Relaxed crystal structures

YGaTe (P-3m1), relaxed in r2SCAN:
{"group": "P-3m1", "cell": {"a": 4.259, "c": 11.287}, "sites": [["Y", "2c", 0, 0, 0.2003], ["Ga", "2d", "1/3", "2/3", 0.9914], ["Te", "2d", "1/3", "2/3", 0.3475]]}
